Relaxed structures: amorphous Al59Sr41 oxide

A learned potential made each cell by melting and quenching, and DFT then relaxed it at 0 K.

A cell of the glass, with its volume free (Al26O57Sr18), relaxed in r2SCAN+rVV10:
101
Lattice="11.3464 0 0 0 11.3464 0 0 0 11.3464" pbc="T T T"
O 1.984 3.384 0.071
Al 5.865 9.915 0.107
O 3.852 5.637 0.186
Al 6.692 3.488 0.497
O 0.983 6.084 0.506
O 8.32 2.879 0.699
O 4.787 8.717 0.722
Sr 2.481 10.806 0.658
Al 1.075 2.177 0.873
O 9.546 5.851 1.081
O 10.788 2.684 1.291
O 2.255 8.433 1.3
O 6.302 4.978 1.364
Al 5.465 0.645 1.457
O 6.788 10.735 1.501
O 7.942 8.07 1.588
O 10.729 8.161 1.641
O 5.924 2.296 1.69
Al 4.589 5.285 1.731
Al 0.937 7.373 1.796
Sr 9.278 0.699 2.018
O 1.799 1.265 2.127
Al 9.362 7.209 2.231
Al 3.817 8.268 2.174
O 4.214 11.319 2.383
Al 7.438 9.412 2.62
O 4.353 6.699 2.709
O 4.156 4.091 2.93
Sr 9.247 4.092 2.866
Al 5.438 2.986 3.323
O 8.824 10.029 3.431
O 1.139 6.931 3.455
O 6.235 8.768 3.626
O 11.221 11.32 3.598
O 3.507 9.083 3.715
Al 1.196 1.126 3.752
O 9.022 6.503 3.846
Al 3.976 0.195 4.107
O 6.862 3.688 4.107
Sr 6.389 6.414 4.165
Sr 2.405 5.171 4.27
O 4.79 1.76 4.362
O 1.054 2.751 4.388
Sr 1.257 9.064 4.596
Al 9.857 10.831 4.597
Al 4.947 9.092 4.725
O 2.364 0.313 4.835
O 8.956 0.974 4.881
O 10.214 4.36 5.118
O 4.918 10.688 5.335
Al 9.316 5.815 5.518
Al 0.101 3.286 5.762
Al 6.968 3.842 5.888
O 5.234 7.921 5.965
O 10.592 10.05 6.006
O 7.67 5.439 6.078
Sr 3.267 2.599 6.18
Sr 6.342 0.919 6.312
O 3.429 5.743 6.41
Al 9.261 1.548 6.516
O 5.484 3.431 6.696
O 10.896 2.003 6.826
O 8.057 2.774 6.784
O 1.312 4.01 6.771
O 10.052 6.503 6.961
Al 3.912 7.32 6.961
O 2.425 8.34 6.975
O 8.651 0.202 7.525
Sr 1.11 6.233 7.525
Al 9.869 10.269 7.601
Sr 1.885 10.676 7.581
Sr 6.531 8.814 8.019
O 9.038 8.888 8.224
O 3.226 1.434 8.408
Al 9.434 7.211 8.445
O 5.727 11.274 8.398
Sr 4.568 4.686 8.612
O 4.691 7.197 8.593
Sr 8.387 4.251 8.679
O 11.088 10.745 8.794
Sr 1.056 2.911 8.991
O 7.99 6.554 9.182
Al 4.259 0.245 9.272
O 2.202 5.278 9.394
O 3.183 10.245 9.639
Sr 7.569 0.756 9.748
O 10.68 7.109 9.739
O 9.842 1.984 9.753
Al 10.704 0.464 10.135
O 6.45 3.585 10.124
Sr 3.037 7.879 10.169
O 10.424 4.404 10.262
O 6.966 9.297 10.333
O 0.843 0.985 10.891
Sr 9.334 8.893 10.926
O 5.105 0.221 11.077
Al 2.256 5.035 11.109
Al 10.702 5.924 11.067
Sr 6.538 6.831 11.062
Al 9.846 3.035 11.186
O 9.495 11.16 11.203

A cell of the glass, with its volume free (Al26O57Sr18), relaxed in r2SCAN+rVV10:
101
Lattice="11.3057 0 0 0 11.3057 0 0 0 11.3057" pbc="T T T"
O 0.431 8.731 0.145
Al 6.455 0.96 0.514
Sr 7.837 4.479 0.539
O 9.245 10.08 0.458
Al 1.221 10.293 0.521
Al 2.623 4.923 0.564
Al 10.023 8.541 0.586
O 3.5 3.394 0.752
O 6.342 2.612 0.945
O 0.776 5.132 0.874
Sr 9.96 1.467 1.082
O 5.539 7.246 1.071
Sr 4.981 9.634 1.099
O 2.59 9.792 1.52
O 0.379 11.206 1.733
Al 4.961 3.325 1.755
O 6.794 0.049 2.022
Sr 1.468 7.341 2.03
Al 10.921 4.732 2.234
O 5.856 4.8 2.167
O 9.234 5.178 2.328
O 3.169 5.606 2.33
Al 4.822 6.2 2.292
O 10.173 8.44 2.366
Sr 7.796 7.178 2.501
O 11.071 3.013 2.553
Al 10.863 10.051 2.839
Sr 1.938 2.129 3.081
O 4.388 2.716 3.285
Al 2.488 10.017 3.332
Al 7.912 11.005 3.36
O 9.666 11.13 3.485
O 0.349 5.625 3.604
O 4.002 9.196 3.658
O 5.452 6.818 3.789
O 0.91 9.318 3.77
O 7.494 9.36 3.803
Sr 5.112 0.644 4.087
O 2.732 0.204 4.158
O 7.557 1.006 4.553
Sr 10.054 3.524 4.716
Sr 5.514 4.461 4.704
Sr 10.466 7.43 4.762
Al 4.669 8.031 4.753
O 8.016 6.848 4.991
Sr 2.054 5.007 5.112
O 1.275 2.706 5.376
Al 7.505 8.538 5.356
O 7.734 3.792 5.526
O 3.472 7.045 5.622
Al 7.199 2.089 5.937
O 5.451 2.334 5.939
O 5.848 8.695 5.924
Sr 9.6 0.185 6.064
Al 8.074 5.485 6.144
O 8.891 9.138 6.275
O 9.787 5.373 6.456
O 0.714 6.955 6.507
Sr 2.604 0.053 6.636
O 10.241 2.365 6.848
Al 2.305 7.558 6.839
Al 0.63 2.696 7.016
O 6.674 5.744 7.167
O 7.69 1.099 7.278
O 2.768 9.113 7.406
O 0.924 4.431 7.497
Al 4.889 2.646 7.595
O 3.628 3.864 7.619
Al 11.02 5.919 7.594
Sr 5.064 7.498 7.861
Al 9.55 9.092 7.922
O 10.979 10.19 7.921
O 4.271 1.086 8.098
O 1.19 1.412 8.132
O 2.705 6.493 8.237
O 9.812 7.403 8.271
Al 2.422 4.773 8.473
O 6.245 3.25 8.571
Al 6.587 4.945 8.746
Sr 6.15 11.09 8.808
Sr 8.843 2.583 8.869
Al 0.316 0.137 9.019
O 8.369 9.802 9.005
O 8.202 5.129 9.444
O 10.958 5.638 9.42
Al 9.363 6.431 9.68
Sr 2.206 8.421 9.704
O 5.534 5.866 9.756
O 10.237 0.656 9.916
O 1.914 4.183 10.098
O 4.653 8.565 10.06
Sr 3.171 1.691 10.164
O 1.561 10.974 10.247
Al 8.903 10.866 10.271
O 7.714 0.813 10.604
Al 0.194 4.453 10.597
Al 4.76 6.982 10.813
O 10.149 3.449 10.972
O 5.013 0.325 11.084
O 3.098 6.501 11.194
O 9.161 7.166 11.243

A cell of the glass, with its volume free (Al26O57Sr18), relaxed in r2SCAN+rVV10:
101
Lattice="11.3818 0 0 0 11.3818 0 0 0 11.3818" pbc="T T T"
O 1.62 1.362 0.012
O 5.264 4.154 0.13
O 1.438 9.871 0.064
Al 9.277 10.499 0.111
O 1.501 6.394 0.324
Sr 4.073 6.675 0.402
O 4.153 9.192 0.541
O 8.412 0.634 0.566
O 10.273 3.551 0.715
Al 9.109 4.849 0.731
O 9.695 6.495 0.825
O 5.524 1.345 0.954
Sr 1.135 4.254 1.298
Al 2.717 9.868 1.301
Al 5.164 3.008 1.422
O 9.542 9.484 1.5
Al 2.102 1.488 1.722
O 3.399 2.756 1.678
Sr 0.167 7.877 1.734
O 7.903 4.741 1.953
O 2.757 11.354 2.28
Sr 9.883 1.761 2.366
Sr 7.585 7.107 2.452
O 2.515 8.587 2.505
O 5.132 7.029 2.551
O 0.88 2.202 2.728
O 5.932 3.214 2.993
Al 4.077 8.212 3.236
Al 9.058 9.773 3.163
O 7.335 9.843 3.322
Sr 4.792 1.018 3.538
Al 7.513 4.006 3.481
O 1.976 5.257 3.583
O 10.125 11.065 3.674
O 4.546 9.806 3.872
Sr 4.63 5 4.045
O 8.8 3.001 4.087
O 9.366 8.285 4.122
O 0.748 7.814 4.423
O 7.044 5.381 4.485
Al 6.164 9.88 4.578
Al 1.9 6.552 4.743
Sr 1.358 3.266 4.791
O 3.58 7.277 4.779
Sr 2.12 10.014 4.877
O 3.749 2.937 5.24
Al 10.682 8.235 5.284
Al 10.496 11.303 5.332
O 6.188 0.04 5.482
O 6.038 8.565 5.7
O 0.234 1.161 5.862
O 11.1 9.796 6.027
Sr 7.747 6.943 6.142
Al 4.479 7.911 6.214
O 9.11 0.339 6.259
Sr 9.462 2.853 6.333
O 1.652 5.927 6.391
O 2.726 0.498 6.538
O 10.254 7.101 6.551
Al 7.445 0.451 6.654
Al 3.477 2.066 6.692
O 3.322 9.029 6.837
O 7.367 2.129 7.182
Al 0.146 6.168 7.312
O 5.13 6.703 7.323
Al 1.134 1.011 7.441
O 1.999 2.742 7.495
O 10.954 4.514 7.513
Sr 4.728 10.81 7.583
Sr 3.662 4.94 7.942
O 4.652 2.045 7.973
O 7.31 10.737 8.016
Sr 10.048 10.553 8.293
O 11.113 1.965 8.432
Al 6.277 2.6 8.433
Al 0.639 3.465 8.427
O 7.499 7.873 8.457
O 1.095 11.13 8.75
O 5.989 4.284 8.758
Al 5.857 7.286 8.836
O 0.359 6.885 8.944
Sr 2.308 8.909 9.015
O 5.328 8.934 9.237
Al 7.218 9.526 9.283
O 3.112 6.63 9.48
O 1.5 4.305 9.694
O 3.778 11.094 9.829
O 6.836 1.912 9.948
Sr 9.302 6.983 9.887
Al 1.537 6.062 10.013
O 8.814 9.449 10.119
Sr 9.407 2.306 10.245
Sr 3.714 2.009 10.36
Al 6.484 4.782 10.38
O 6.085 6.498 10.371
O 8.25 4.662 10.535
Al 4.858 10.006 10.605
Al 0.925 11.343 10.57
O 10.562 0.003 10.669
O 6.512 10.538 10.719
Al 6.799 0.792 11.299

A cell of the glass, with its volume free (Al26O57Sr18), relaxed in r2SCAN+rVV10:
101
Lattice="11.3822 0 0 0 11.3822 0 0 0 11.3822" pbc="T T T"
O 2.462 1.037 0.083
O 5.839 4.031 0.103
O 10.242 8.045 0.078
Sr 2.243 8.286 0.191
Al 4.384 5.01 0.295
Sr 8.493 5.07 0.267
O 3.201 3.688 0.447
O 0.825 10.17 0.468
Sr 5.909 10.193 0.472
Al 6.157 2.433 0.917
O 10.805 4.12 0.919
O 0.916 6.44 1.219
O 7.735 2.866 1.488
Al 5.84 7.15 1.51
Al 10.991 7.626 1.576
Sr 9.927 2.06 1.831
O 4.604 5.865 1.815
O 9.509 11.053 1.883
Al 11.341 5.2 2.161
O 5.144 8.569 2.22
O 7.217 6.287 2.259
O 9.936 6.356 2.285
O 5.291 1.971 2.438
Sr 2.848 2.675 2.655
Sr 0.443 10.756 2.79
O 0.19 8.446 2.941
O 8.17 8.679 3.067
Sr 6.389 4.255 3.156
Al 8.537 7.013 3.155
Al 8.629 10.355 3.181
O 7.039 11.116 3.222
O 1.235 4.662 3.288
O 0.692 1.91 3.609
Al 5.858 0.872 3.713
Sr 3.193 6.257 3.82
O 10.096 4.122 4.03
O 4.204 4.097 4.242
Al 0.328 3.496 4.284
Sr 5.896 9.076 4.394
O 9.705 10.362 4.582
O 4.719 11.262 4.608
O 8.84 6.565 4.833
O 1.319 10.129 4.897
O 6.202 2.072 5.031
Sr 10.894 8.31 5.17
Al 9.16 4.917 5.269
O 9.092 1.524 5.431
Al 4.772 3.087 5.511
O 7.556 4.161 5.518
O 5.513 6.538 5.724
O 3.659 8.376 5.686
Sr 1.165 0.991 5.894
O 3.543 1.992 6.032
Al 7.701 2.34 6.005
O 0.816 3.551 5.959
Al 9.314 11.254 6.02
Al 2.407 9.528 6.056
Al 4.338 0.407 6.235
Al 6.423 5.266 6.487
O 0.368 6.336 6.73
O 7.959 10.405 6.814
O 5.306 3.973 6.937
Al 4.393 7.299 6.903
O 2.984 10.921 6.896
O 9.679 4.58 6.962
Al 0.05 4.661 7.092
O 10.712 11.259 7.149
O 1.26 8.866 7.326
O 3.004 6.402 7.5
O 5.452 0.26 7.564
O 7.687 1.737 7.688
Sr 2.867 3.886 7.653
O 7.331 5.819 7.826
Al 1.454 7.149 7.84
Al 7.125 0.032 8.013
Al 0.185 10.098 8.183
O 5.288 7.849 8.313
Sr 7.757 8.33 8.427
Al 8.79 5.134 8.454
O 0.521 3.959 8.604
Sr 10.128 2.137 8.877
O 10.322 9.082 8.901
Sr 6.164 3.027 9.124
O 1.18 11.074 9.226
Sr 3.671 11.132 9.191
O 3.701 2.47 9.256
O 9.464 6.45 9.354
O 8.528 3.822 9.543
O 0.942 7.117 9.539
O 7.395 10.662 9.6
Al 10.652 7.615 9.821
Al 4.889 7.614 10.027
O 3.872 6.208 10.498
O 4.162 9.159 10.512
Sr 1.174 4.789 10.738
Al 0.988 0.247 10.911
O 10.846 1.142 10.936
Al 3.643 2.189 10.945
Sr 9.607 10.393 11.037
O 5.297 1.384 11.17
O 6.274 7.489 11.177
